Relaxed structures from a DFT study of the aqueous cleavage of the Si-N bond of Si(NH2)2F-NHSiH3 (a cluster model of silicon nitride) by acid hydrolysis with H3O⁺; 6 further explicit waters

They can include metastable forms and fragments. Learned potentials proposed many of the starting structures.

The reactants' complex (1 F, 23 H, 3 N, 7 O and 2 Si atoms, charge +1, singlet), relaxed in B3LYP-D4 in a continuum of water:
36
pbc="F F F"
N 0.203 0.937 0.2
Si -0.013 2.564 0.926
N -1.3 3.243 0.101
F 1.447 3.203 0.662
N -0.238 2.524 2.597
Si -1.693 2.223 3.515
O 0.365 0.607 -2.588
O 0.437 -2.801 0.797
O 2.338 -0.872 0.714
O 2.526 -1.081 -2.011
O -1.48 -1.505 -2.272
O -1.761 -1.076 0.415
O 0.701 -3.124 -1.975
H -0.596 0.294 0.408
H 1.059 0.439 0.525
H -1.488 3.052 -0.882
H -1.766 4.088 0.424
H 0.608 2.655 3.157
H -2.333 3.481 3.975
H -1.345 1.407 4.702
H -2.642 1.492 2.645
H -0.354 -0.061 -2.615
H -0.775 -2.199 -2.267
H 1.184 0.067 -2.524
H 0.522 -3.067 -0.146
H -0.382 -2.26 0.81
H 3.03 -0.947 1.387
H -2.658 -1.047 0.779
H 2.638 -0.976 -1.034
H 1.712 -1.631 0.862
H 0.926 -3.919 -2.481
H -2.151 -1.808 -2.903
H -1.854 -1.25 -0.554
H 3.419 -1.112 -2.387
H 0.268 0.947 -0.852
H 1.446 -2.487 -2.109

The products' complex (1 F, 23 H, 3 N, 7 O and 2 Si atoms, charge +1, singlet), relaxed in B3LYP-D4 in a continuum of water:
36
pbc="F F F"
N -0.618 -2.438 0.156
Si 0.036 -0.847 -0.674
N 0.905 0.748 -1.411
F 1.509 -1.197 -0.034
N 2.403 -1.282 2.811
Si 2.383 0.456 2.697
O -1.953 -0.197 2.786
O -1.35 2.438 -3.185
O -1.032 0.052 0.195
O -0.319 -1.457 -2.151
O -1.532 2.616 -0.38
O -0.286 0.103 -4.358
O -0.218 -2.368 3.063
H -1.622 -2.561 -0.005
H -0.471 -2.453 1.186
H 1.699 0.502 -2.011
H 0.282 1.335 -1.978
H -0.894 3.22 -3.538
H 1.121 0.899 2.062
H 2.454 0.981 4.082
H 3.511 1.029 1.912
H -1.551 2.653 -1.363
H 1.279 1.351 -0.672
H -1.665 0.603 3.251
H -1.642 -0.078 1.859
H 3.031 -1.671 3.517
H -1.185 1.016 -0.008
H -0.872 -0.25 -5.044
H -0.27 -0.895 -2.968
H -2.258 2.517 -3.522
H -0.161 -3.275 -0.219
H -2.428 2.855 -0.098
H -0.707 0.942 -4.064
H 2.552 -1.778 1.931
H -0.824 -1.595 3.114
H 0.692 -1.975 3.062

An intermediate (1 F, 23 H, 3 N, 7 O and 2 Si atoms, charge +1, singlet), relaxed in B3LYP-D4 in a continuum of water:
36
pbc="F F F"
N 0.051 -0.07 -2.063
Si 0.107 -1.381 -0.615
N -1.756 -1.236 -0.522
F 0.004 -2.47 0.69
N 0.766 -2.576 -1.648
Si 1.134 -4.224 -1.237
O -0.399 2.008 2.716
O 2.631 1.829 -0.223
O 1.113 -0.258 2.933
O 0.922 -0.242 0.257
O 0.537 3.445 0.627
O -1.381 2.266 -1.029
O -2.383 0.955 1.166
H -0.432 0.804 -1.779
H -0.41 -0.404 -2.916
H -2.228 -1.036 -1.411
H -2.031 -0.47 0.138
H -2.026 2.758 -1.559
H -0.07 -4.994 -0.835
H 1.705 -4.846 -2.459
H 2.134 -4.335 -0.145
H 0.993 -2.319 -2.607
H -2.171 -2.098 -0.152
H 0.621 0.598 2.985
H 2.8 1.925 -1.172
H 2.05 1.034 -0.144
H 1.038 -0.383 1.234
H 2.007 -0.059 3.249
H -3.268 1.098 1.532
H -0.611 2.586 3.464
H 1 0.204 -2.338
H -0.013 2.598 2.009
H -1.893 1.854 -0.293
H -0.149 3.157 -0.017
H -1.742 1.315 1.831
H 1.347 2.966 0.33

An intermediate (1 F, 23 H, 3 N, 7 O and 2 Si atoms, charge +1, singlet), relaxed in B3LYP-D4 in a continuum of water:
36
pbc="F F F"
N -1.342 0.62 -2.18
Si 0.167 0.27 -0.965
N 0.103 2.16 -0.484
F 1.155 0.714 -2.292
N 0.255 -1.587 -1.606
Si 1.429 -1.999 -2.909
O -2.748 1.557 1.345
O 1.439 0.664 2.709
O -1.002 -0.149 0.208
O 1.524 0.025 0.064
O -0.51 2.636 2.469
O 0.839 -3.29 0.676
O -0.157 -1.51 2.522
H -2.179 0.913 -1.665
H -1.63 -0.189 -2.739
H 0.028 2.287 0.537
H 0.965 2.628 -0.777
H -1.409 2.326 2.197
H 0.996 -1.356 -4.163
H 2.772 -1.573 -2.474
H 1.393 -3.472 -3.061
H 2.381 0.183 -0.355
H -0.664 2.706 -0.887
H -3.355 1.041 1.897
H -2.17 0.887 0.891
H 0.419 -0.748 2.793
H -0.753 -1.689 3.265
H 0.798 1.407 2.731
H 0.491 -2.162 -0.767
H 1.56 0.49 1.742
H -1.128 1.359 -2.857
H -0.615 3.548 2.777
H 0.534 -2.713 1.414
H -0.679 -1.93 -1.865
H -0.695 -0.656 0.989
H 1.791 -3.397 0.818

An intermediate (1 F, 23 H, 3 N, 7 O and 2 Si atoms, charge +1, singlet), relaxed in B3LYP-D4 in a continuum of water:
36
pbc="F F F"
N -0.012 -0.058 -2.023
Si -0.028 -1.454 -0.636
N -1.749 -1.257 -0.485
F 0.017 -2.54 0.671
N 0.805 -2.55 -1.669
Si 1.337 -4.148 -1.264
O -0.451 1.918 2.756
O 2.293 1.653 -0.269
O 1.031 -0.339 2.836
O 0.937 -0.365 0.312
O 0.584 3.481 0.652
O -1.333 2.425 -1.045
O -2.352 0.988 1.046
H -0.464 0.824 -1.721
H -0.513 -0.365 -2.864
H -2.285 -0.96 -1.3
H -2.152 0.125 0.576
H -1.973 2.915 -1.582
H 0.223 -5.049 -0.87
H 1.977 -4.709 -2.482
H 2.338 -4.166 -0.167
H 1.011 -2.264 -2.625
H -2.238 -2.026 -0.029
H 0.537 0.514 2.964
H 2.434 1.806 -1.216
H 1.487 0.469 -0.005
H 1.007 -0.442 1.343
H 1.929 -0.177 3.165
H -3.289 0.951 1.29
H -0.842 2.311 3.551
H 0.933 0.189 -2.334
H 0.274 3.041 1.475
H -1.855 2.001 -0.321
H -0.125 3.273 0.001
H -1.211 1.577 2.218
H 1.719 2.41 0.051

An intermediate (1 F, 23 H, 3 N, 7 O and 2 Si atoms, charge +1, singlet), relaxed in B3LYP-D4 in a continuum of water:
36
pbc="F F F"
N -0.94 -0.629 -2.489
Si -0.253 -1.542 -0.828
N -1.892 -1.508 -0.214
F 0.338 -2.285 0.592
N 0.429 -2.786 -1.814
Si 1.298 -4.173 -1.254
O -0.633 0.973 3.033
O 2.918 2.453 1.597
O 1.537 0.312 1.836
O 0.674 -0.165 -0.51
O 1.114 4.093 0.447
O -0.511 2.273 -0.807
O -2.248 1.019 0.861
H -1.451 0.236 -2.283
H -1.578 -1.221 -3.031
H -2.662 -1.569 -0.879
H -2.186 0.087 0.483
H -0.915 2.573 -1.635
H 0.496 -5.047 -0.359
H 1.662 -4.966 -2.459
H 2.555 -3.834 -0.538
H 0.322 -2.735 -2.825
H -2.078 -2.151 0.556
H 0.687 0.556 2.36
H 3.199 2.816 2.452
H 0.328 0.715 -0.792
H 1.22 0.074 0.881
H 2.111 1.165 1.767
H -3.193 1.215 0.95
H -0.949 0.302 3.658
H -0.178 -0.367 -3.123
H 0.579 4.584 1.09
H -1.257 1.949 -0.24
H 0.482 3.476 0.003
H -1.302 0.993 2.299
H 2.278 3.116 1.217

An intermediate (1 F, 23 H, 3 N, 7 O and 2 Si atoms, charge +1, singlet), relaxed in B3LYP-D4 in a continuum of water:
36
pbc="F F F"
N 1.799 1.536 0.575
Si 0.524 0.37 -0.344
N -0.955 -0.594 -1.177
F -0.055 1.774 -1.141
N 1.651 -0.031 -1.645
Si 2.879 -1.224 -1.673
O -2.14 -0.99 2.166
O -0.249 4.43 -0.494
O 0.975 -1.006 0.594
O -0.664 0.832 1.049
O -2.405 -3.12 0.512
O -1.946 3.116 1.215
O 0.255 -3.591 0.223
H 2.198 2.22 -0.075
H 1.402 2.063 1.358
H -0.75 -1.594 -1.252
H -1.108 -0.254 -2.13
H -2.812 -3.888 0.941
H 3.852 -1.105 -0.551
H 2.373 -2.625 -1.637
H 3.64 -1.067 -2.943
H -3.026 -0.651 2.365
H -1.852 -0.517 -0.687
H -2.284 -1.776 1.573
H 0.55 4.774 -0.068
H -0.002 3.541 -0.82
H 0.917 -0.916 1.555
H -2.83 3.108 0.816
H -1.176 1.7 1.047
H -1.243 0.118 1.48
H 2.585 0.998 0.949
H -1.459 -3.376 0.36
H -1.409 3.722 0.646
H 1.595 0.555 -2.476
H 0.578 -2.66 0.33
H 0.591 -3.874 -0.641

An intermediate (1 F, 23 H, 3 N, 7 O and 2 Si atoms, charge +1, singlet), relaxed in B3LYP-D4 in a continuum of water:
36
pbc="F F F"
N 0.816 -1.762 2.051
Si -0.606 -0.454 1.627
N -2.173 0.692 1.283
F -1.679 -1.5 2.487
N 0.511 0.596 0.662
Si 1.667 1.686 1.352
O -1.565 -0.29 -2.064
O 1.486 1.678 -2.997
O -0.265 0.455 3.058
O -0.966 -1.403 0.143
O -0.734 2.062 -1.331
O 0.5 -0.865 -3.41
O 1.21 -2.418 -1.269
H 1.474 -1.908 1.28
H 1.366 -1.456 2.858
H -2.919 0.502 1.957
H -1.933 1.682 1.382
H -1.271 2.819 -1.053
H 2.533 2.162 0.237
H 2.572 1.095 2.375
H 1.01 2.874 1.949
H -1.41 0.689 -1.858
H -2.581 0.578 0.351
H -1.368 -0.77 -1.162
H -0.767 -0.55 -2.688
H 2.263 1.733 -2.419
H -0.754 0.163 3.838
H 0.897 -1.472 -2.736
H -1.581 -2.131 0.32
H 0.736 1.969 -2.431
H 0.432 -2.681 2.288
H -0.337 1.658 -0.5
H 0.981 -0.006 -3.309
H 0.902 0.105 -0.145
H 1.14 -3.379 -1.374
H 0.413 -2.152 -0.752
